Relaxed structures from a DFT study of gaseous Ge(OEt)3; name: triethoxogermanium

They can include metastable forms and fragments. An ion may have rearranged or come apart. Learned potentials proposed many of the starting structures.

The neutral form of Ge(OEt)3 (6 C, 1 Ge, 15 H and 3 O atoms, doublet), relaxed in ωB97X-D3(BJ):
25
pbc="F F F"
Ge 1.063 -0.864 -0.195
C 0.809 2.534 -1.379
C 1.516 1.296 -1.905
O 0.746 0.118 -1.644
H -0.194 2.622 -1.825
H 1.383 3.441 -1.631
H 0.703 2.479 -0.285
H 2.524 1.215 -1.459
H 1.649 1.357 -2.998
C -0.218 0.257 2.984
C 1.167 -0.141 2.499
O 1.372 0.267 1.143
H -0.346 -0.015 4.044
H -0.992 -0.256 2.394
H -0.361 1.344 2.884
H 1.309 -1.232 2.608
H 1.949 0.348 3.103
C -2.334 -1.389 -1.297
C -1.224 -2.325 -0.848
O -0.442 -1.73 0.191
H -2.973 -1.115 -0.443
H -2.963 -1.877 -2.06
H -1.91 -0.47 -1.727
H -0.59 -2.603 -1.71
H -1.643 -3.26 -0.44

The cation of Ge(OEt)3 (6 C, 1 Ge, 15 H and 3 O atoms, charge +1, singlet), relaxed in ωB97X-D3(BJ):
25
pbc="F F F"
Ge -0.067 0.222 0.011
C 2.097 -0.884 2.311
C 1.153 0.279 2.514
O -0.066 0.119 1.703
H 2.969 -0.767 2.972
H 2.475 -0.92 1.275
H 1.607 -1.838 2.557
H 0.771 0.331 3.542
H 1.617 1.244 2.26
C 0.624 2.228 -2.564
C 1.375 0.952 -2.257
O 1.349 0.658 -0.813
H 0.712 2.455 -3.638
H 1.04 3.076 -2.001
H -0.451 2.128 -2.339
H 2.447 1.036 -2.481
H 0.966 0.085 -2.796
C -2.513 -2.04 0.214
C -2.715 -0.607 -0.222
O -1.497 -0.069 -0.853
H -1.752 -2.116 1.01
H -2.219 -2.674 -0.636
H -3.455 -2.434 0.626
H -2.992 0.051 0.615
H -3.473 -0.515 -1.01

The anion of Ge(OEt)3 (6 C, 1 Ge, 15 H and 3 O atoms, charge -1, singlet), relaxed in ωB97X-D3(BJ):
25
pbc="F F F"
Ge -1.453 -1.149 -0.643
C 0.989 0.196 -3.093
C -0.033 0.869 -2.176
O -1.184 0.089 -2.013
H 1.87 0.845 -3.256
H 1.326 -0.745 -2.634
H 0.535 -0.032 -4.073
H -0.328 1.848 -2.615
H 0.46 1.085 -1.21
C 2.153 -2.065 1.195
C 0.661 -1.758 1.086
O 0.377 -1.163 -0.141
H 2.4 -2.528 2.168
H 2.462 -2.752 0.39
H 2.741 -1.138 1.09
H 0.362 -1.101 1.933
H 0.088 -2.703 1.228
C -1.937 1.871 2.232
C -1.39 1.225 0.96
O -2.022 0 0.733
H -1.762 1.213 3.1
H -1.455 2.846 2.428
H -3.025 2.028 2.144
H -0.291 1.1 1.06
H -1.544 1.919 0.106
